Relaxed structures from a DFT study of the reaction H* → H(g) (desorption of a radical) at a surface Ga atom on otherwise clean GaAs(001)-c(4×4)α

They can include metastable forms and reference structures, such as a clean host or a free molecule. Learned potentials proposed many of the starting structures, and made any amorphous part.

A slab (As35Ga27H13), relaxed in r2SCAN+rVV10 with the first 28 atoms held:
75
Lattice="11.2954 0 0 0 11.2954 0 0 0 25" pbc="T T F"
H 0.589 0.589 6
H 6.237 0.589 6
H 2.235 2.235 6
H 7.882 2.235 6
H 5.058 5.058 6
H 10.706 5.058 6
H 0.589 6.237 6
H 6.237 6.237 6
H 2.235 7.882 6
H 7.882 7.882 6
H 5.058 10.706 6
H 10.706 10.706 6
As 1.412 1.412 6.994
As 7.06 1.412 6.994
As 4.236 4.236 6.994
As 9.883 4.236 6.994
As 1.412 7.06 6.994
As 7.06 7.06 6.994
As 4.236 9.883 6.994
As 9.883 9.883 6.994
Ga 2.824 0 8.406
Ga 8.472 0 8.406
Ga 0 2.824 8.406
Ga 5.648 2.824 8.406
Ga 2.824 5.648 8.406
Ga 8.472 5.648 8.406
Ga 0 8.472 8.406
Ga 5.648 8.472 8.406
As 9.877 1.433 9.805
As 4.233 1.461 9.82
As 1.461 4.233 9.82
As 7.087 4.219 9.817
As 4.219 7.087 9.817
As 9.887 7.101 9.816
As 1.433 9.877 9.806
As 7.101 9.887 9.816
Ga 0.017 0.017 11.218
Ga 5.695 0.05 11.215
Ga 5.597 5.597 11.198
Ga 0.05 5.695 11.215
Ga 8.587 8.587 11.248
Ga 2.903 2.903 11.278
Ga 8.536 2.864 11.255
Ga 2.864 8.536 11.256
As 7.082 7.082 12.443
As 1.45 1.451 12.575
As 9.996 4.243 12.624
As 4.243 9.996 12.624
As 7.118 1.456 12.662
As 1.456 7.118 12.663
As 9.956 9.956 12.742
As 4.258 4.258 12.776
Ga 8.418 5.636 13.833
Ga 5.636 8.418 13.834
Ga 2.807 0.112 14.095
Ga 0.113 2.808 14.096
Ga 8.631 0.21 14.156
Ga 5.669 2.752 14.168
Ga 2.752 5.668 14.168
Ga 0.21 8.63 14.157
As 9.812 7.082 15.252
As 7.083 9.812 15.252
As 7.085 4.374 15.451
As 4.374 7.084 15.451
As 4.22 1.423 15.633
As 1.424 4.219 15.635
As 10.15 1.367 15.684
As 1.367 10.15 15.684
Ga 9.239 3.537 16.099
Ga 3.537 9.238 16.099
As 10.839 5.36 16.736
As 5.36 10.838 16.734
Ga 6.352 6.352 16.763
As 8.154 8.153 16.751
H 6.001 6 18.232

A slab (As35Ga27H13, net moment 1 μB), relaxed in r2SCAN+rVV10 with the first 28 atoms held:
75
Lattice="11.2954 0 0 0 11.2954 0 0 0 25" pbc="T T F"
H 0.589 0.589 6
H 6.237 0.589 6
H 2.235 2.235 6
H 7.882 2.235 6
H 5.058 5.058 6
H 10.706 5.058 6
H 0.589 6.237 6
H 6.237 6.237 6
H 2.235 7.882 6
H 7.882 7.882 6
H 5.058 10.706 6
H 10.706 10.706 6
As 1.412 1.412 6.994
As 7.06 1.412 6.994
As 4.236 4.236 6.994
As 9.883 4.236 6.994
As 1.412 7.06 6.994
As 7.06 7.06 6.994
As 4.236 9.883 6.994
As 9.883 9.883 6.994
Ga 2.824 0 8.406
Ga 8.472 0 8.406
Ga 0 2.824 8.406
Ga 5.648 2.824 8.406
Ga 2.824 5.648 8.406
Ga 8.472 5.648 8.406
Ga 0 8.472 8.406
Ga 5.648 8.472 8.406
As 9.876 1.434 9.807
As 4.233 1.462 9.82
As 1.462 4.233 9.82
As 7.088 4.214 9.814
As 4.214 7.088 9.814
As 9.887 7.101 9.816
As 1.434 9.876 9.807
As 7.101 9.887 9.816
Ga 0.018 0.018 11.218
Ga 5.698 0.055 11.216
Ga 5.604 5.604 11.196
Ga 0.055 5.698 11.216
Ga 8.58 8.58 11.25
Ga 2.907 2.907 11.28
Ga 8.543 2.869 11.259
Ga 2.869 8.543 11.26
As 7.08 7.079 12.449
As 1.454 1.454 12.575
As 9.994 4.251 12.623
As 4.252 9.994 12.623
As 7.119 1.465 12.667
As 1.465 7.119 12.667
As 9.954 9.954 12.737
As 4.266 4.266 12.779
Ga 8.429 5.649 13.85
Ga 5.649 8.429 13.85
Ga 2.831 0.133 14.094
Ga 0.133 2.831 14.094
Ga 8.624 0.197 14.155
Ga 5.673 2.76 14.18
Ga 2.76 5.673 14.18
Ga 0.197 8.624 14.155
As 9.814 7.088 15.268
As 7.089 9.814 15.268
As 7.099 4.379 15.462
As 4.379 7.099 15.462
As 4.221 1.44 15.65
As 1.441 4.22 15.65
As 10.151 1.382 15.657
As 1.383 10.15 15.656
Ga 9.276 3.573 16.128
Ga 3.574 9.276 16.128
As 10.868 5.388 16.765
Ga 6.373 6.373 16.783
As 8.172 8.172 16.789
As 5.388 10.869 16.765
H 5.998 5.998 18.241
